Relaxed structures from a DFT study of these cases:
- an O vacancy with added N near the interface of amorphous HfO2 on amorphous In3GaZn2O8
- an O vacancy near the interface of amorphous HfO2 on amorphous In3GaZn2O8

They can include metastable forms and reference structures, such as a clean host or a free molecule. Learned potentials proposed many of the starting structures, and made any amorphous part.

A periodic cell (Ga10Hf40In30NO159Zn20, charge +2, net moment 1 μB), relaxed in r2SCAN:
260
Lattice="11 0 0 0 11 0 0 0 26.6804" pbc="T T T"
O 4.294 5.763 0.329
In 1.698 9.288 0.283
O 5.056 10.996 0.503
Ga 0.807 4.106 0.742
O 3.45 8.283 0.732
O 10.47 5.405 0.88
In 9.602 1.847 0.971
Zn 5.066 1.876 1.064
O 0.383 7.797 1.119
O 6.958 5.314 1.437
Zn 6.889 7.425 1.426
O 7.401 9.658 1.475
O 8.837 7.354 1.581
In 9.613 9.399 1.821
O 0.535 2.635 1.888
O 0.701 10.222 1.925
O 1.911 5.047 2.01
In 4.836 9.523 1.992
In 1.84 0.982 2.065
In 3.652 6.503 2.139
Zn 7.226 0.401 2.323
In 8.854 5.271 2.321
O 3.547 2.191 2.371
Ga 0.725 6.48 2.403
O 9.229 0.409 2.494
Zn 5.918 4.105 2.486
O 6.363 2.245 2.56
O 9.096 3.205 2.757
O 5.377 7.616 2.757
O 3.136 10.446 2.972
Zn 3.01 3.79 3.319
O 2.11 7.342 3.309
O 4.579 5.016 3.49
O 5.809 10.689 3.56
O 10.515 5.881 3.653
Zn 4.333 0.935 3.758
In 1.569 9.26 3.755
In 10.962 3.455 3.944
O 10.296 9.094 3.91
Zn 7.746 2.404 3.983
O 0.725 1.322 4.202
O 7.902 5.612 4.235
In 9.999 0.149 4.538
In 5.819 6.573 4.643
In 9.272 7.374 4.678
O 1.855 3.828 4.876
O 7.315 8.087 4.876
O 8.052 0.686 4.984
In 6.696 9.94 5.34
O 3.615 1.487 5.412
O 7.105 3.07 5.706
O 9.825 3.693 5.661
O 3.917 6.902 5.704
O 1.923 9.205 5.814
Ga 8.114 4.65 5.857
In 1.624 1.506 6.138
In 2.664 5.271 6.173
O 4.781 9.765 6.348
O 6.339 5.491 6.353
O 10.812 0.147 6.517
O 9.947 7.976 6.55
Ga 3.461 8.463 6.53
Ga 4.321 0.507 6.8
Zn 5.525 3.559 6.774
Zn 0.348 9.241 6.93
In 7.669 1.405 7.026
O 7.519 10.324 7.228
O 3.841 4.149 7.437
O 1.08 5.577 7.442
O 5.609 1.581 7.503
O 8.832 5.359 7.469
In 10.619 4.038 7.649
O 2.797 0.537 7.814
Ga 9.204 7.11 7.939
O 0.928 2.379 7.952
O 9.129 2.331 8.142
Zn 6.539 6.076 8.132
O 3.053 8.119 8.362
In 10.465 0.631 8.555
O 6.457 4.089 8.74
O 7.611 7.607 8.78
O 0.62 9.751 8.851
Zn 1.401 6.605 9.011
In 7.107 9.751 9.158
O 10.44 7.045 9.302
In 2.702 10.054 9.282
Zn 2.247 2.116 9.379
In 4.474 4.47 9.403
Zn 5.424 1.266 9.521
O 7.289 0.953 9.68
In 8.149 3.474 9.706
O 4.886 10.287 9.706
O 10.192 4.305 9.796
O 9.192 9.996 9.773
O 5.442 6.415 9.853
O 4.128 2.548 10.056
O 2.858 5.566 10.229
In 3.738 7.488 10.339
Ga 10.637 8.79 10.265
O 10.599 1.183 10.533
O 2.42 0.48 10.735
O 1.436 7.806 10.69
Ga 9.929 5.912 10.853
In 7.191 7.095 10.954
In 8.646 0.574 11.207
O 1.776 3.017 11.188
O 8.114 5.258 11.2
O 6.659 9.054 11.239
O 9.292 7.655 11.401
O 8.629 2.689 11.606
In 10.741 3.047 11.573
Ga 5.117 10.04 11.67
Zn 0.879 0.347 11.883
O 3.646 8.841 11.886
In 3.555 1.861 12.029
In 2.282 4.814 12.099
O 0.044 9.609 12.07
O 5.423 0.851 12.193
O 0.054 5.202 12.203
In 1.569 8.21 12.775
Zn 8.018 4.037 12.879
O 5.744 6.374 12.908
O 3.84 3.656 13.118
In 9.336 8.852 13.138
O 8.261 10.809 13.083
O 10.854 1.521 13.177
N 6.201 5.341 13.443
O 2.5 0.808 13.578
O 2.369 6.335 13.589
O 5.253 9.945 13.701
O 6.838 2.716 13.814
O 10.819 7.484 13.92
O 1.266 3.762 14.096
O 7.838 7.884 14.1
Zn 6.009 8.223 14.052
Hf 6.332 0.721 14.195
O 9.273 4.533 14.332
Zn 3.412 10.242 14.342
Hf 0.086 5.557 14.365
Zn 9.49 0.758 14.47
Hf 1.017 1.573 14.849
Ga 3.004 3.822 14.766
O 2.26 8.703 14.788
Hf 6.025 3.858 15.249
O 0.186 10.735 15.33
O 4.963 2.053 15.436
O 7.912 0.431 15.464
Zn 8.399 6.774 15.48
Hf 3.12 6.908 15.51
O 4.186 4.989 15.559
O 4.917 7.855 15.625
O 10.313 2.3 15.72
O 1.511 5.7 16.015
O 2.41 2.631 16.141
O 7.111 5.374 16.118
O 5.658 10.709 16.14
O 10.009 5.934 16.223
O 2.745 10.912 16.196
O 7.407 2.829 16.445
Hf 9.195 3.868 16.38
Hf 1.185 9.61 16.662
Hf 4.25 0.924 16.97
O 7.542 7.852 17.026
Hf 5.754 8.897 17.176
O 2.382 7.833 17.309
Hf 7.738 0.97 17.362
O 10.657 8.256 17.392
O 10.967 4.083 17.648
Hf 0.518 6.395 17.7
O 9.356 10.658 17.724
Hf 1.826 3.383 17.937
Hf 6.968 5.929 18.111
O 8.51 4.65 18.189
O 9.18 2.067 18.305
O 5.912 1.292 18.359
O 5.17 7.416 18.402
Hf 8.896 8.771 18.384
O 4.33 10.021 18.402
O 1.187 10.623 18.43
O 5.617 4.543 18.494
O 7.09 9.959 18.506
O 3.415 2.098 18.562
O 2.072 5.168 18.763
O 0.897 2.059 19.098
Hf 10.407 0.534 19.25
O 8.145 7.121 19.448
Hf 3.494 8.17 19.396
Hf 9.886 3.678 19.486
O 10.565 5.902 19.507
Hf 5.232 2.958 19.566
O 1.409 7.732 19.754
Hf 2.443 0.719 20.037
O 9.906 9.444 20.026
Hf 5.824 10.661 20.035
O 6.852 2.632 20.554
O 4.468 1.068 20.672
O 9.79 1.935 20.724
O 8.594 4.561 20.728
Hf 1.417 5.799 20.686
O 3.539 6.589 20.658
O 2.648 9.757 20.708
O 4.977 9.033 20.846
O 0.601 0.19 20.984
O 0.407 3.988 20.996
Hf 9.172 6.409 21.119
O 4.301 3.768 21.16
Hf 0.633 9.09 21.208
O 7.257 10.703 21.352
O 2.266 1.954 21.662
O 0.005 7.002 21.879
Hf 0.279 2.147 22.102
Hf 7.446 3.615 22.14
O 7.972 7.687 22.096
Hf 4.299 5.571 22.289
O 6.321 5.319 22.353
O 2.161 5.656 22.553
Hf 3.833 9.177 22.605
Hf 4.103 2.186 22.677
Hf 8.165 9.603 22.669
O 1.908 8.587 22.806
O 10.177 9.442 22.799
O 4.169 0.07 23.092
O 8.738 5.364 23.082
O 6.135 2.417 23.267
O 8.871 2.642 23.303
O 4.749 7.435 23.263
O 3.958 4.078 23.631
O 0.572 0.697 23.724
O 0.414 3.276 23.8
Hf 7.189 6.67 23.824
Hf 1.284 6.908 23.861
O 7.225 8.725 24.25
O 8.584 10.976 24.25
O 3.177 1.855 24.544
Hf 9.705 4.216 24.555
Hf 7.48 1.738 24.718
Hf 10.464 10.273 24.713
O 3.688 9.233 24.846
O 6.095 0.23 24.918
O 10.859 5.939 24.89
O 5.684 5.82 24.979
O 2.759 6.338 25.036
O 0.55 8.528 25.242
Hf 4.089 0.144 25.273
Hf 1.144 1.905 25.288
O 7.996 3.568 25.481
O 8.334 6.349 25.492
Hf 3.835 4.33 25.615
Hf 4.427 7.42 25.629
Hf 7.238 9.927 26.097
O 10.816 0.576 26.211
O 10.558 3.129 26.178
O 9.248 9.182 26.213
O 5.274 3.147 26.325
O 2.13 3.541 26.268
Zn 6.721 4.742 26.306
Hf 9.979 7.146 26.364
O 2.359 0.346 26.503
O 6.028 8.291 26.529
O 7.895 1 26.65

A periodic cell (Ga10Hf40In30NO159Zn20, charge +3), relaxed in r2SCAN:
260
Lattice="11 0 0 0 11 0 0 0 26.6804" pbc="T T T"
O 4.303 5.768 0.338
In 1.699 9.288 0.279
O 5.055 0.008 0.517
Ga 0.816 4.108 0.745
O 3.45 8.287 0.743
O 10.485 5.415 0.901
In 9.611 1.851 0.975
Zn 5.072 1.888 1.064
O 0.38 7.813 1.133
O 6.966 5.323 1.447
Zn 6.895 7.432 1.435
O 7.407 9.659 1.484
O 8.842 7.359 1.607
In 9.616 9.409 1.82
O 0.553 2.64 1.907
O 0.707 10.232 1.932
In 1.861 0.981 2.031
O 1.921 5.054 2.007
In 4.844 9.527 1.991
In 3.654 6.514 2.141
Zn 7.223 0.422 2.284
In 8.86 5.272 2.329
O 3.557 2.192 2.375
Ga 0.726 6.48 2.399
O 9.23 0.418 2.503
Zn 5.916 4.118 2.483
O 6.375 2.265 2.562
O 9.111 3.209 2.773
O 5.377 7.622 2.77
O 3.139 10.448 2.975
Zn 3.014 3.798 3.3
O 2.108 7.341 3.316
O 4.585 5.025 3.5
O 5.817 10.71 3.553
O 10.52 5.894 3.659
In 1.57 9.261 3.741
Zn 4.325 0.932 3.765
In 10.977 3.453 3.949
O 10.302 9.11 3.917
Zn 7.747 2.406 3.986
O 0.718 1.325 4.228
O 7.915 5.619 4.247
In 9.993 0.157 4.54
In 5.829 6.581 4.646
In 9.274 7.381 4.66
O 1.864 3.861 4.85
O 7.323 8.101 4.858
O 8.055 0.696 4.994
In 6.699 9.951 5.325
O 3.602 1.481 5.417
O 7.119 3.076 5.713
O 9.841 3.699 5.663
O 3.92 6.915 5.7
O 1.914 9.216 5.804
Ga 8.127 4.653 5.866
In 1.619 1.44 6.156
In 2.68 5.277 6.153
O 4.781 9.771 6.32
O 6.353 5.509 6.357
O 10.792 0.128 6.527
O 9.943 7.962 6.538
Ga 3.458 8.478 6.518
Ga 4.326 0.505 6.801
Zn 5.539 3.567 6.775
Zn 0.341 9.226 6.934
In 7.667 1.404 7.041
O 7.507 10.323 7.218
O 3.857 4.17 7.423
O 1.098 5.578 7.422
O 5.607 1.585 7.497
O 8.839 5.342 7.487
In 10.649 4.03 7.64
O 2.798 0.502 7.803
O 0.938 2.359 7.944
Ga 9.188 7.107 7.929
O 9.138 2.329 8.137
Zn 6.538 6.07 8.149
O 3.063 8.128 8.348
In 10.458 0.62 8.571
O 6.457 4.075 8.726
O 7.601 7.614 8.765
O 0.63 9.747 8.847
Zn 1.396 6.588 9.001
In 7.112 9.75 9.154
O 10.444 7.059 9.271
In 2.709 10.049 9.298
Zn 2.228 2.113 9.398
In 4.479 4.457 9.397
Zn 5.431 1.27 9.527
O 7.291 0.936 9.666
In 8.193 3.528 9.675
O 4.89 10.293 9.689
O 10.271 4.293 9.776
O 9.201 10.01 9.758
O 5.445 6.397 9.88
O 4.123 2.542 10.046
O 2.861 5.545 10.213
In 3.73 7.47 10.315
Ga 10.639 8.795 10.258
O 10.593 1.197 10.541
O 2.414 0.49 10.726
O 1.438 7.775 10.671
Ga 9.965 5.925 10.809
O 8.172 5.288 11.043
In 7.211 7.099 10.972
In 8.637 0.596 11.209
O 1.781 3.013 11.201
O 6.657 9.054 11.224
O 9.317 7.674 11.388
O 8.619 2.722 11.591
In 10.741 3.056 11.6
Ga 5.116 10.038 11.658
O 3.631 8.851 11.826
Zn 0.88 0.36 11.893
In 3.559 1.869 12.031
O 0.075 9.608 12.05
In 2.279 4.816 12.098
O 5.418 0.846 12.186
O 0.059 5.219 12.185
In 1.574 8.207 12.76
Zn 7.987 4.041 12.858
O 5.989 6.229 12.97
O 3.867 3.672 13.121
In 9.352 8.861 13.127
O 8.294 10.789 13.073
O 10.847 1.522 13.186
N 6.389 5.164 13.428
O 2.49 0.813 13.563
O 2.402 6.353 13.562
O 5.219 9.934 13.679
O 6.801 2.671 13.853
O 10.816 7.489 13.912
O 7.825 7.848 14.043
O 1.267 3.776 14.063
Zn 6.031 8.282 14.129
Hf 6.286 0.726 14.222
O 9.294 4.5 14.31
Hf 0.074 5.555 14.349
Zn 3.39 10.251 14.345
Zn 9.463 0.76 14.48
Ga 2.987 3.826 14.761
O 2.257 8.707 14.779
Hf 1.01 1.541 14.866
Hf 5.987 3.85 15.284
O 0.155 10.711 15.319
O 7.875 0.407 15.47
O 4.928 2.02 15.456
Zn 8.399 6.798 15.48
Hf 3.112 6.912 15.503
O 4.166 4.99 15.563
O 4.917 7.842 15.639
O 10.307 2.282 15.726
O 1.495 5.713 15.991
O 2.373 2.651 16.134
O 7.114 5.372 16.085
O 5.602 10.666 16.127
O 9.995 5.934 16.204
O 2.684 10.949 16.182
Hf 9.192 3.864 16.363
O 7.415 2.821 16.451
Hf 1.161 9.603 16.669
Hf 4.226 0.891 16.988
O 7.534 7.851 17.016
Hf 5.74 8.89 17.202
O 2.363 7.838 17.302
Hf 7.736 0.98 17.369
O 10.637 8.249 17.393
O 10.959 4.088 17.64
Hf 0.504 6.388 17.688
O 9.344 10.657 17.734
Hf 1.817 3.382 17.94
Hf 6.964 5.92 18.096
O 8.505 4.654 18.176
O 9.178 2.067 18.314
O 5.907 1.281 18.359
O 5.151 7.407 18.411
Hf 8.885 8.769 18.393
O 4.304 10.024 18.405
O 1.171 10.618 18.436
O 5.616 4.522 18.456
O 7.074 9.947 18.517
O 3.404 2.093 18.562
O 2.058 5.175 18.756
O 0.886 2.059 19.102
Hf 10.397 0.535 19.258
O 8.126 7.115 19.444
Hf 3.478 8.17 19.405
Hf 9.88 3.683 19.484
O 10.555 5.905 19.505
Hf 5.224 2.955 19.559
O 1.401 7.738 19.761
Hf 2.433 0.719 20.044
O 9.895 9.437 20.036
Hf 5.821 10.663 20.049
O 6.843 2.629 20.552
O 4.46 1.071 20.675
O 9.78 1.942 20.732
O 8.584 4.564 20.726
Hf 1.409 5.802 20.686
O 3.529 6.587 20.661
O 2.638 9.76 20.719
O 4.966 9.035 20.849
O 0.59 0.193 20.992
O 0.401 3.991 20.995
Hf 9.163 6.412 21.114
O 4.301 3.771 21.157
Hf 0.624 9.09 21.216
O 7.25 10.706 21.366
O 2.261 1.956 21.667
O 10.997 7.002 21.882
Hf 0.273 2.154 22.103
Hf 7.442 3.61 22.138
O 7.966 7.689 22.102
Hf 4.296 5.57 22.288
O 6.319 5.317 22.36
O 2.156 5.654 22.556
Hf 3.825 9.179 22.61
Hf 4.1 2.187 22.677
Hf 8.158 9.603 22.681
O 1.9 8.588 22.816
O 10.168 9.444 22.811
O 4.172 0.07 23.099
O 8.739 5.363 23.086
O 6.133 2.418 23.277
O 8.86 2.645 23.317
O 4.739 7.437 23.27
O 3.957 4.08 23.635
O 0.568 0.7 23.73
O 0.405 3.279 23.808
Hf 7.193 6.665 23.826
Hf 1.284 6.904 23.863
O 7.225 8.717 24.265
O 8.577 10.974 24.271
O 3.173 1.853 24.547
Hf 9.697 4.224 24.563
Hf 7.475 1.746 24.729
Hf 10.464 10.277 24.717
O 6.094 0.231 24.932
O 10.861 5.94 24.904
O 3.68 9.238 24.858
O 5.688 5.827 24.986
O 2.759 6.339 25.048
Hf 4.091 0.148 25.277
Hf 1.142 1.914 25.284
O 0.548 8.53 25.251
O 8.003 3.565 25.509
O 8.34 6.341 25.503
Hf 3.837 4.338 25.617
Hf 4.429 7.424 25.629
Hf 7.241 9.925 26.1
O 10.818 0.585 26.22
O 10.565 3.14 26.195
O 9.252 9.183 26.228
O 5.28 3.157 26.329
O 2.139 3.537 26.277
Zn 6.725 4.753 26.312
Hf 9.983 7.149 26.372
O 2.362 0.349 26.519
O 6.02 8.302 26.55
O 7.891 1.002 26.675

A periodic cell (Ga10Hf40In30NO159Zn20, charge +3, net moment 2 μB), relaxed in r2SCAN:
260
Lattice="11 0 0 0 11 0 0 0 26.6804" pbc="T T T"
O 4.304 5.77 0.338
In 1.699 9.29 0.278
O 5.055 0.011 0.519
Ga 0.819 4.108 0.746
O 3.449 8.289 0.744
O 10.49 5.417 0.902
In 9.615 1.851 0.973
Zn 5.068 1.891 1.063
O 0.379 7.817 1.134
O 6.966 5.324 1.446
Zn 6.896 7.432 1.433
O 7.41 9.657 1.483
O 8.843 7.359 1.607
In 9.618 9.408 1.821
O 0.554 2.64 1.907
O 0.709 10.233 1.936
In 1.863 0.983 2.035
O 1.921 5.052 2.013
In 4.844 9.527 1.99
In 3.653 6.514 2.14
Zn 7.223 0.423 2.275
In 8.861 5.273 2.326
O 3.557 2.195 2.381
Ga 0.724 6.48 2.399
O 9.232 0.418 2.503
Zn 5.917 4.117 2.479
O 6.374 2.264 2.559
O 9.111 3.209 2.769
O 5.378 7.623 2.772
O 3.141 10.45 2.978
Zn 3.014 3.8 3.309
O 2.108 7.34 3.315
O 4.586 5.024 3.497
O 5.82 10.709 3.552
O 10.52 5.891 3.661
In 1.573 9.261 3.743
Zn 4.329 0.932 3.767
In 10.976 3.454 3.948
O 10.302 9.107 3.918
Zn 7.75 2.398 3.98
O 0.721 1.327 4.227
O 7.913 5.62 4.242
In 9.999 0.156 4.538
In 5.823 6.577 4.645
In 9.274 7.379 4.666
O 1.863 3.854 4.862
O 7.32 8.093 4.878
O 8.059 0.689 4.992
In 6.698 9.948 5.324
O 3.608 1.483 5.42
O 7.115 3.069 5.705
O 9.836 3.686 5.661
O 3.915 6.905 5.71
O 1.921 9.209 5.805
Ga 8.123 4.646 5.854
In 1.621 1.459 6.154
In 2.67 5.272 6.173
O 6.344 5.491 6.349
O 4.782 9.769 6.324
O 10.801 0.127 6.525
O 9.951 7.963 6.542
Ga 3.461 8.473 6.526
Ga 4.324 0.504 6.805
Zn 5.534 3.559 6.769
Zn 0.351 9.225 6.934
In 7.671 1.403 7.031
O 7.507 10.323 7.219
O 3.856 4.16 7.432
O 1.088 5.562 7.447
O 5.611 1.583 7.498
O 8.838 5.351 7.463
In 10.621 4.024 7.652
O 2.795 0.507 7.807
O 0.932 2.365 7.946
Ga 9.201 7.103 7.932
O 9.139 2.321 8.137
Zn 6.547 6.066 8.13
O 3.071 8.13 8.356
In 10.464 0.613 8.566
O 6.468 4.077 8.736
O 7.611 7.602 8.771
O 0.628 9.736 8.851
Zn 1.385 6.565 9.031
In 7.109 9.748 9.15
O 10.432 7.035 9.295
In 2.712 10.044 9.3
Zn 2.234 2.111 9.388
In 4.487 4.457 9.402
Zn 5.436 1.27 9.527
O 7.303 0.96 9.675
In 8.158 3.46 9.71
O 4.9 10.302 9.683
O 10.195 4.294 9.792
O 5.446 6.403 9.844
O 9.196 9.993 9.756
O 4.125 2.541 10.046
O 2.867 5.542 10.224
In 3.735 7.463 10.325
Ga 10.637 8.777 10.26
O 10.601 1.179 10.536
O 2.413 0.487 10.723
O 1.433 7.767 10.679
Ga 9.924 5.903 10.851
In 7.194 7.09 10.958
In 8.651 0.566 11.212
O 1.774 3.016 11.183
O 8.112 5.25 11.189
O 6.656 9.049 11.211
O 9.292 7.652 11.395
O 8.632 2.683 11.609
In 10.743 3.037 11.598
Ga 5.121 10.041 11.654
O 3.623 8.869 11.811
Zn 0.885 0.342 11.895
In 3.553 1.859 12.026
O 0.057 9.595 12.049
In 2.28 4.805 12.104
O 5.422 0.851 12.18
O 0.05 5.196 12.196
In 1.574 8.202 12.765
Zn 8.012 4.027 12.881
O 5.754 6.376 12.886
O 3.84 3.649 13.115
In 9.352 8.846 13.141
O 8.28 10.79 13.08
O 10.858 1.507 13.187
N 6.199 5.34 13.427
O 2.495 0.794 13.56
O 2.39 6.34 13.571
O 5.248 9.928 13.667
O 6.828 2.71 13.811
O 10.829 7.476 13.909
O 1.266 3.764 14.084
O 7.845 7.869 14.084
Zn 6.02 8.222 14.059
Hf 6.305 0.723 14.2
O 9.275 4.515 14.328
Zn 3.416 10.239 14.344
Hf 0.081 5.548 14.362
Zn 9.479 0.748 14.485
Ga 2.999 3.817 14.764
O 2.268 8.704 14.773
Hf 1.023 1.536 14.868
Hf 6.021 3.861 15.246
O 0.159 10.707 15.318
O 4.959 2.05 15.435
O 7.88 0.426 15.466
Zn 8.393 6.776 15.485
Hf 3.119 6.907 15.502
O 4.183 4.986 15.551
O 4.919 7.845 15.618
O 10.321 2.285 15.727
O 1.506 5.703 16.004
O 2.406 2.635 16.14
O 7.101 5.377 16.114
O 5.595 10.687 16.103
O 10.005 5.929 16.214
O 2.69 10.954 16.173
O 7.409 2.833 16.439
Hf 9.2 3.861 16.38
Hf 1.171 9.603 16.668
Hf 4.227 0.922 16.966
O 7.535 7.856 17.023
Hf 5.744 8.898 17.172
O 2.37 7.84 17.297
Hf 7.737 0.983 17.367
O 10.644 8.253 17.391
O 10.966 4.088 17.648
Hf 0.511 6.392 17.695
O 9.351 10.666 17.727
Hf 1.824 3.386 17.939
Hf 6.965 5.93 18.109
O 8.509 4.655 18.185
O 5.905 1.296 18.344
O 9.179 2.077 18.305
O 5.156 7.423 18.396
Hf 8.887 8.777 18.384
O 4.31 10.033 18.393
O 1.178 10.62 18.431
O 5.615 4.546 18.499
O 7.077 9.968 18.492
O 3.41 2.1 18.564
O 2.066 5.175 18.761
O 0.894 2.06 19.1
Hf 10.403 0.538 19.253
O 8.138 7.127 19.448
Hf 3.487 8.175 19.398
Hf 9.883 3.686 19.489
O 10.561 5.905 19.508
Hf 5.229 2.958 19.563
O 1.405 7.738 19.755
Hf 2.44 0.72 20.038
O 9.902 9.446 20.027
Hf 5.82 10.663 20.032
O 6.849 2.626 20.555
O 4.466 1.068 20.672
O 9.786 1.943 20.728
O 8.59 4.568 20.733
Hf 1.414 5.805 20.686
O 3.534 6.592 20.659
O 2.642 9.76 20.714
O 4.969 9.036 20.84
O 0.596 0.195 20.987
O 0.407 3.991 20.998
Hf 9.167 6.417 21.116
O 4.304 3.768 21.163
Hf 0.627 9.093 21.21
O 7.251 10.699 21.351
O 2.267 1.955 21.665
O 0.002 7.006 21.882
Hf 0.28 2.152 22.099
Hf 7.442 3.613 22.139
O 7.969 7.692 22.104
Hf 4.298 5.572 22.286
O 6.321 5.32 22.36
O 2.16 5.659 22.556
Hf 3.828 9.18 22.604
Hf 4.103 2.188 22.678
Hf 8.157 9.607 22.677
O 1.902 8.592 22.813
O 10.168 9.45 22.805
O 4.176 0.07 23.099
O 8.739 5.367 23.093
O 6.135 2.42 23.28
O 8.86 2.647 23.317
O 4.741 7.44 23.269
O 3.958 4.081 23.636
O 0.572 0.699 23.728
O 0.409 3.276 23.806
Hf 7.193 6.669 23.826
Hf 1.285 6.909 23.862
O 7.223 8.723 24.263
O 8.577 10.977 24.27
O 3.176 1.853 24.548
Hf 9.703 4.22 24.559
Hf 7.476 1.749 24.732
Hf 10.464 10.279 24.712
O 6.095 0.233 24.934
O 10.86 5.943 24.9
O 3.679 9.239 24.858
O 5.687 5.828 24.986
O 2.758 6.342 25.049
O 0.548 8.532 25.25
Hf 4.092 0.148 25.277
Hf 1.146 1.914 25.284
O 8.01 3.567 25.511
O 8.334 6.352 25.509
Hf 3.841 4.339 25.617
Hf 4.428 7.426 25.628
Hf 7.243 9.925 26.099
O 10.82 0.585 26.218
O 10.57 3.141 26.195
O 9.254 9.185 26.227
O 5.284 3.159 26.329
O 2.143 3.537 26.278
Zn 6.73 4.758 26.309
Hf 9.984 7.151 26.369
O 2.364 0.351 26.521
O 6.018 8.305 26.551
O 7.893 1.002 26.677
